Relaxed structures from a DFT study of Ta(CH3O)N adsorbed on N-terminated ε-TaN(10-11)

They can include metastable forms and reference structures, such as a clean host or a free molecule. Learned potentials proposed many of the starting structures, and made any amorphous part.

A slab (CH3N49OTa49), relaxed in rev-vdW-DF2 with the first 56 atoms held:
103
Lattice="10.7408 0 0 0 10.4199 0 0 0 27.5" pbc="T T F"
N 3.712 1.023 6
N 9.083 3.628 6
N 3.712 6.233 6
N 9.083 8.838 6
Ta 5.541 0 6.553
Ta 0.17 2.605 6.553
Ta 5.541 5.21 6.553
Ta 0.17 7.815 6.553
Ta 2.224 0 6.961
N 7.594 0.559 6.961
Ta 7.594 2.605 6.961
N 2.224 3.164 6.961
Ta 2.224 5.21 6.961
N 7.594 5.769 6.961
Ta 7.594 7.815 6.961
N 2.224 8.374 6.961
Ta 9.648 0 7.369
Ta 4.277 2.605 7.369
Ta 9.648 5.21 7.369
Ta 4.277 7.815 7.369
N 0.735 1.023 7.922
N 6.106 3.628 7.922
N 0.735 6.233 7.922
N 6.106 8.838 7.922
N 5.292 1.023 8.447
N 10.662 3.628 8.447
N 5.292 6.233 8.447
N 10.662 8.838 8.447
Ta 7.12 0 9
Ta 1.75 2.605 9
Ta 7.12 5.21 9
Ta 1.75 7.815 9
Ta 3.803 0 9.408
N 9.174 0.559 9.408
Ta 9.174 2.605 9.408
N 3.803 3.164 9.408
Ta 3.803 5.21 9.408
N 9.174 5.769 9.408
Ta 9.174 7.815 9.408
N 3.803 8.374 9.408
Ta 0.486 0 9.816
Ta 5.857 2.605 9.816
Ta 0.486 5.21 9.816
Ta 5.857 7.815 9.816
N 2.315 1.023 10.369
N 7.685 3.628 10.369
N 2.315 6.233 10.369
N 7.685 8.838 10.369
N 6.872 1.023 10.894
N 1.501 3.628 10.894
N 6.872 6.233 10.894
N 1.501 8.838 10.894
Ta 8.7 0 11.447
Ta 3.33 2.605 11.447
Ta 8.7 5.21 11.447
Ta 3.33 7.815 11.447
N 5.379 3.158 11.842
N 0.018 5.77 11.843
N 0.014 0.563 11.864
Ta 0.031 2.599 11.867
Ta 5.384 5.202 11.857
Ta 0.015 7.809 11.854
N 5.381 8.356 11.862
Ta 5.398 10.395 11.85
Ta 2.067 0.003 12.273
Ta 7.43 2.601 12.265
Ta 2.067 5.205 12.276
Ta 7.434 7.819 12.265
N 3.912 1.006 12.783
N 9.261 3.624 12.793
N 3.892 6.233 12.803
N 9.272 8.844 12.802
N 8.423 1.012 13.346
N 3.068 3.583 13.317
N 8.399 6.225 13.324
N 3.045 8.819 13.334
Ta 10.348 0.04 13.946
Ta 4.991 2.576 13.901
Ta 10.266 5.26 13.882
Ta 4.978 7.79 13.944
N 1.658 0.589 14.35
N 7 3.161 14.337
Ta 6.874 5.179 14.265
Ta 1.488 7.87 14.28
N 6.999 8.387 14.329
Ta 6.882 10.401 14.271
Ta 1.599 2.596 14.39
N 1.591 5.833 14.361
Ta 3.741 0.013 14.593
Ta 9.075 2.662 14.588
Ta 9.094 7.853 14.604
Ta 3.733 5.139 14.679
N 5.386 0.97 15.153
N 5.391 6.131 15.17
N 0.005 8.831 15.166
N 10.699 3.67 15.313
N 2.683 3.864 15.959
Ta 1.149 4.976 16.218
O 0.853 5.61 17.975
H 0.147 7.445 18.615
C 0.474 6.474 19.021
H 10.387 6.025 19.591
H 1.327 6.636 19.698

A slab (CH3N49OTa49), relaxed in rev-vdW-DF2 with the first 56 atoms held:
103
Lattice="10.7408 0 0 0 10.4199 0 0 0 27.5" pbc="T T F"
N 3.712 1.023 6
N 9.083 3.628 6
N 3.712 6.233 6
N 9.083 8.838 6
Ta 5.541 0 6.553
Ta 0.17 2.605 6.553
Ta 5.541 5.21 6.553
Ta 0.17 7.815 6.553
Ta 2.224 0 6.961
N 7.594 0.559 6.961
Ta 7.594 2.605 6.961
N 2.224 3.164 6.961
Ta 2.224 5.21 6.961
N 7.594 5.769 6.961
Ta 7.594 7.815 6.961
N 2.224 8.374 6.961
Ta 9.648 0 7.369
Ta 4.277 2.605 7.369
Ta 9.648 5.21 7.369
Ta 4.277 7.815 7.369
N 0.735 1.023 7.922
N 6.106 3.628 7.922
N 0.735 6.233 7.922
N 6.106 8.838 7.922
N 5.292 1.023 8.447
N 10.662 3.628 8.447
N 5.292 6.233 8.447
N 10.662 8.838 8.447
Ta 7.12 0 9
Ta 1.75 2.605 9
Ta 7.12 5.21 9
Ta 1.75 7.815 9
Ta 3.803 0 9.408
N 9.174 0.559 9.408
Ta 9.174 2.605 9.408
N 3.803 3.164 9.408
Ta 3.803 5.21 9.408
N 9.174 5.769 9.408
Ta 9.174 7.815 9.408
N 3.803 8.374 9.408
Ta 0.486 0 9.816
Ta 5.857 2.605 9.816
Ta 0.486 5.21 9.816
Ta 5.857 7.815 9.816
N 2.315 1.023 10.369
N 7.685 3.628 10.369
N 2.315 6.233 10.369
N 7.685 8.838 10.369
N 6.872 1.023 10.894
N 1.501 3.628 10.894
N 6.872 6.233 10.894
N 1.501 8.838 10.894
Ta 8.7 0 11.447
Ta 3.33 2.605 11.447
Ta 8.7 5.21 11.447
Ta 3.33 7.815 11.447
N 0.021 0.559 11.848
N 0.005 5.774 11.833
Ta 5.401 10.393 11.849
Ta 0.026 2.599 11.86
N 5.382 3.162 11.852
Ta 5.379 5.206 11.862
Ta 0.012 7.816 11.859
N 5.391 8.355 11.87
Ta 2.071 5.186 12.248
Ta 2.082 0.001 12.264
Ta 7.433 2.602 12.269
Ta 7.455 7.824 12.291
N 3.925 1.01 12.787
N 9.259 3.619 12.788
N 3.883 6.234 12.808
N 9.269 8.855 12.809
N 8.425 1.013 13.342
N 3.081 3.594 13.344
N 3.041 8.804 13.348
N 8.396 6.206 13.368
Ta 10.365 0.045 13.916
Ta 4.99 2.591 13.929
Ta 10.28 5.217 13.859
Ta 4.986 7.803 13.947
N 1.566 5.748 14.208
N 1.671 0.607 14.313
Ta 1.544 2.605 14.283
N 7.007 3.176 14.339
Ta 6.82 5.186 14.27
Ta 1.501 7.806 14.287
N 7.021 8.405 14.34
Ta 6.883 10.407 14.275
Ta 3.738 0.03 14.596
Ta 9.112 2.629 14.596
Ta 3.644 5.2 14.688
Ta 9.163 7.816 14.672
N 0.065 8.894 15.114
N 5.386 0.962 15.162
N 5.339 6.152 15.169
N 0.036 3.63 15.295
N 10.202 6.346 15.682
Ta 0.983 5.182 16.241
O 1.17 5 18.1
C 1.394 4.916 19.484
H 2.357 5.387 19.738
H 1.418 3.861 19.794
H 0.586 5.432 20.026

A slab (CH3N49OTa49), relaxed in rev-vdW-DF2 with the first 56 atoms held:
103
Lattice="10.7408 0 0 0 10.4199 0 0 0 27.5" pbc="T T F"
N 3.712 1.023 6
N 9.083 3.628 6
N 3.712 6.233 6
N 9.083 8.838 6
Ta 5.541 0 6.553
Ta 0.17 2.605 6.553
Ta 5.541 5.21 6.553
Ta 0.17 7.815 6.553
Ta 2.224 0 6.961
N 7.594 0.559 6.961
Ta 7.594 2.605 6.961
N 2.224 3.164 6.961
Ta 2.224 5.21 6.961
N 7.594 5.769 6.961
Ta 7.594 7.815 6.961
N 2.224 8.374 6.961
Ta 9.648 0 7.369
Ta 4.277 2.605 7.369
Ta 9.648 5.21 7.369
Ta 4.277 7.815 7.369
N 0.735 1.023 7.922
N 6.106 3.628 7.922
N 0.735 6.233 7.922
N 6.106 8.838 7.922
N 5.292 1.023 8.447
N 10.662 3.628 8.447
N 5.292 6.233 8.447
N 10.662 8.838 8.447
Ta 7.12 0 9
Ta 1.75 2.605 9
Ta 7.12 5.21 9
Ta 1.75 7.815 9
Ta 3.803 0 9.408
N 9.174 0.559 9.408
Ta 9.174 2.605 9.408
N 3.803 3.164 9.408
Ta 3.803 5.21 9.408
N 9.174 5.769 9.408
Ta 9.174 7.815 9.408
N 3.803 8.374 9.408
Ta 0.486 0 9.816
Ta 5.857 2.605 9.816
Ta 0.486 5.21 9.816
Ta 5.857 7.815 9.816
N 2.315 1.023 10.369
N 7.685 3.628 10.369
N 2.315 6.233 10.369
N 7.685 8.838 10.369
N 6.872 1.023 10.894
N 1.501 3.628 10.894
N 6.872 6.233 10.894
N 1.501 8.838 10.894
Ta 8.7 0 11.447
Ta 3.33 2.605 11.447
Ta 8.7 5.21 11.447
Ta 3.33 7.815 11.447
N 0.018 0.56 11.843
N 5.379 8.368 11.842
Ta 0.015 2.599 11.854
N 5.381 3.146 11.862
Ta 5.398 5.185 11.85
N 0.014 5.773 11.864
Ta 0.03 7.809 11.867
Ta 5.384 10.412 11.857
Ta 7.434 2.61 12.265
Ta 2.067 5.213 12.273
Ta 7.43 7.811 12.265
Ta 2.067 10.415 12.275
N 3.892 1.023 12.803
N 9.272 3.634 12.802
N 3.912 6.216 12.783
N 9.261 8.834 12.793
N 8.399 1.015 13.324
N 3.045 3.609 13.334
N 8.423 6.222 13.346
N 3.068 8.793 13.317
Ta 10.267 0.05 13.882
Ta 4.978 2.581 13.944
Ta 10.348 5.249 13.946
Ta 4.991 7.787 13.901
Ta 1.489 2.659 14.28
N 6.999 3.177 14.329
Ta 6.882 5.192 14.271
N 1.659 5.799 14.35
N 7 8.371 14.337
Ta 6.874 10.389 14.265
N 1.591 0.622 14.361
Ta 1.599 7.806 14.39
Ta 9.094 2.643 14.604
Ta 3.741 5.223 14.593
Ta 9.075 7.872 14.588
Ta 3.733 10.35 14.678
N 5.39 0.921 15.17
N 0.005 3.62 15.166
N 5.386 6.18 15.154
N 10.699 8.88 15.313
N 2.683 9.069 15.956
Ta 1.152 10.182 16.22
O 0.864 0.384 17.981
H 0.221 2.206 18.715
C 0.54 1.214 19.072
H 10.464 0.76 19.653
H 1.42 1.332 19.723

A slab (CH3N49OTa49), relaxed in rev-vdW-DF2 with the first 56 atoms held:
103
Lattice="10.7408 0 0 0 10.4199 0 0 0 27.5" pbc="T T F"
N 3.712 1.023 6
N 9.083 3.628 6
N 3.712 6.233 6
N 9.083 8.838 6
Ta 5.541 0 6.553
Ta 0.17 2.605 6.553
Ta 5.541 5.21 6.553
Ta 0.17 7.815 6.553
Ta 2.224 0 6.961
N 7.594 0.559 6.961
Ta 7.594 2.605 6.961
N 2.224 3.164 6.961
Ta 2.224 5.21 6.961
N 7.594 5.769 6.961
Ta 7.594 7.815 6.961
N 2.224 8.374 6.961
Ta 9.648 0 7.369
Ta 4.277 2.605 7.369
Ta 9.648 5.21 7.369
Ta 4.277 7.815 7.369
N 0.735 1.023 7.922
N 6.106 3.628 7.922
N 0.735 6.233 7.922
N 6.106 8.838 7.922
N 5.292 1.023 8.447
N 10.662 3.628 8.447
N 5.292 6.233 8.447
N 10.662 8.838 8.447
Ta 7.12 0 9
Ta 1.75 2.605 9
Ta 7.12 5.21 9
Ta 1.75 7.815 9
Ta 3.803 0 9.408
N 9.174 0.559 9.408
Ta 9.174 2.605 9.408
N 3.803 3.164 9.408
Ta 3.803 5.21 9.408
N 9.174 5.769 9.408
Ta 9.174 7.815 9.408
N 3.803 8.374 9.408
Ta 0.486 0 9.816
Ta 5.857 2.605 9.816
Ta 0.486 5.21 9.816
Ta 5.857 7.815 9.816
N 2.315 1.023 10.369
N 7.685 3.628 10.369
N 2.315 6.233 10.369
N 7.685 8.838 10.369
N 6.872 1.023 10.894
N 1.501 3.628 10.894
N 6.872 6.233 10.894
N 1.501 8.838 10.894
Ta 8.7 0 11.447
Ta 3.33 2.605 11.447
Ta 8.7 5.21 11.447
Ta 3.33 7.815 11.447
N 5.379 3.158 11.842
N 0.018 5.77 11.843
N 0.014 0.563 11.864
Ta 0.03 2.599 11.867
Ta 5.384 5.202 11.857
Ta 0.015 7.809 11.854
N 5.381 8.356 11.862
Ta 5.398 10.395 11.85
Ta 2.067 0.003 12.273
Ta 7.43 2.601 12.265
Ta 2.067 5.205 12.276
Ta 7.434 7.819 12.265
N 3.912 1.006 12.783
N 9.261 3.624 12.793
N 3.891 6.233 12.803
N 9.272 8.843 12.802
N 8.423 1.012 13.346
N 3.068 3.583 13.317
N 8.399 6.225 13.324
N 3.045 8.819 13.334
Ta 10.348 0.039 13.946
Ta 4.991 2.577 13.901
Ta 10.267 5.26 13.882
Ta 4.978 7.791 13.944
N 1.659 0.589 14.35
N 7 3.161 14.337
Ta 6.874 5.179 14.265
Ta 1.488 7.869 14.28
N 6.999 8.387 14.329
Ta 6.882 10.402 14.271
Ta 1.599 2.596 14.389
N 1.591 5.832 14.362
Ta 3.741 0.013 14.593
Ta 9.075 2.662 14.588
Ta 9.094 7.853 14.604
Ta 3.733 5.14 14.679
N 5.386 0.97 15.154
N 5.39 6.131 15.17
N 0.005 8.83 15.166
N 10.699 3.67 15.313
N 2.683 3.858 15.956
Ta 1.151 4.971 16.22
O 0.859 5.594 17.98
H 0.193 7.408 18.712
C 0.527 6.421 19.07
H 10.458 5.958 19.654
H 1.406 6.552 19.72

A slab (CH3N49OTa49), relaxed in rev-vdW-DF2 with the first 56 atoms held:
103
Lattice="10.7408 0 0 0 10.4199 0 0 0 27.5" pbc="T T F"
N 3.712 1.023 6
N 9.083 3.628 6
N 3.712 6.233 6
N 9.083 8.838 6
Ta 5.541 0 6.553
Ta 0.17 2.605 6.553
Ta 5.541 5.21 6.553
Ta 0.17 7.815 6.553
Ta 2.224 0 6.961
N 7.594 0.559 6.961
Ta 7.594 2.605 6.961
N 2.224 3.164 6.961
Ta 2.224 5.21 6.961
N 7.594 5.769 6.961
Ta 7.594 7.815 6.961
N 2.224 8.374 6.961
Ta 9.648 0 7.369
Ta 4.277 2.605 7.369
Ta 9.648 5.21 7.369
Ta 4.277 7.815 7.369
N 0.735 1.023 7.922
N 6.106 3.628 7.922
N 0.735 6.233 7.922
N 6.106 8.838 7.922
N 5.292 1.023 8.447
N 10.662 3.628 8.447
N 5.292 6.233 8.447
N 10.662 8.838 8.447
Ta 7.12 0 9
Ta 1.75 2.605 9
Ta 7.12 5.21 9
Ta 1.75 7.815 9
Ta 3.803 0 9.408
N 9.174 0.559 9.408
Ta 9.174 2.605 9.408
N 3.803 3.164 9.408
Ta 3.803 5.21 9.408
N 9.174 5.769 9.408
Ta 9.174 7.815 9.408
N 3.803 8.374 9.408
Ta 0.486 0 9.816
Ta 5.857 2.605 9.816
Ta 0.486 5.21 9.816
Ta 5.857 7.815 9.816
N 2.315 1.023 10.369
N 7.685 3.628 10.369
N 2.315 6.233 10.369
N 7.685 8.838 10.369
N 6.872 1.023 10.894
N 1.501 3.628 10.894
N 6.872 6.233 10.894
N 1.501 8.838 10.894
Ta 8.7 0 11.447
Ta 3.33 2.605 11.447
Ta 8.7 5.21 11.447
Ta 3.33 7.815 11.447
N 5.379 3.158 11.842
N 0.018 5.77 11.843
N 0.014 0.563 11.864
Ta 0.03 2.599 11.867
Ta 5.384 5.202 11.857
Ta 0.015 7.809 11.854
N 5.381 8.356 11.862
Ta 5.398 10.395 11.85
Ta 2.067 0.003 12.273
Ta 7.43 2.601 12.265
Ta 2.067 5.205 12.275
Ta 7.434 7.819 12.265
N 3.912 1.006 12.783
N 9.261 3.624 12.793
N 3.892 6.233 12.803
N 9.272 8.844 12.802
N 8.423 1.012 13.346
N 3.068 3.583 13.317
N 8.399 6.225 13.324
N 3.045 8.819 13.334
Ta 10.348 0.039 13.946
Ta 4.991 2.576 13.901
Ta 10.267 5.26 13.882
Ta 4.978 7.791 13.944
N 1.659 0.589 14.35
N 7 3.161 14.337
Ta 6.874 5.179 14.265
Ta 1.488 7.869 14.28
N 6.999 8.387 14.329
Ta 6.882 10.402 14.271
Ta 1.598 2.597 14.39
N 1.591 5.832 14.36
Ta 3.741 0.013 14.593
Ta 9.075 2.662 14.588
Ta 9.094 7.853 14.604
Ta 3.732 5.14 14.678
N 5.386 0.97 15.153
N 5.39 6.131 15.17
N 0.005 8.83 15.166
N 10.699 3.671 15.313
N 2.683 3.86 15.957
Ta 1.151 4.973 16.22
O 0.862 5.592 17.982
H 0.234 7.427 18.697
C 0.53 6.431 19.064
H 10.434 5.993 19.629
H 1.397 6.537 19.733
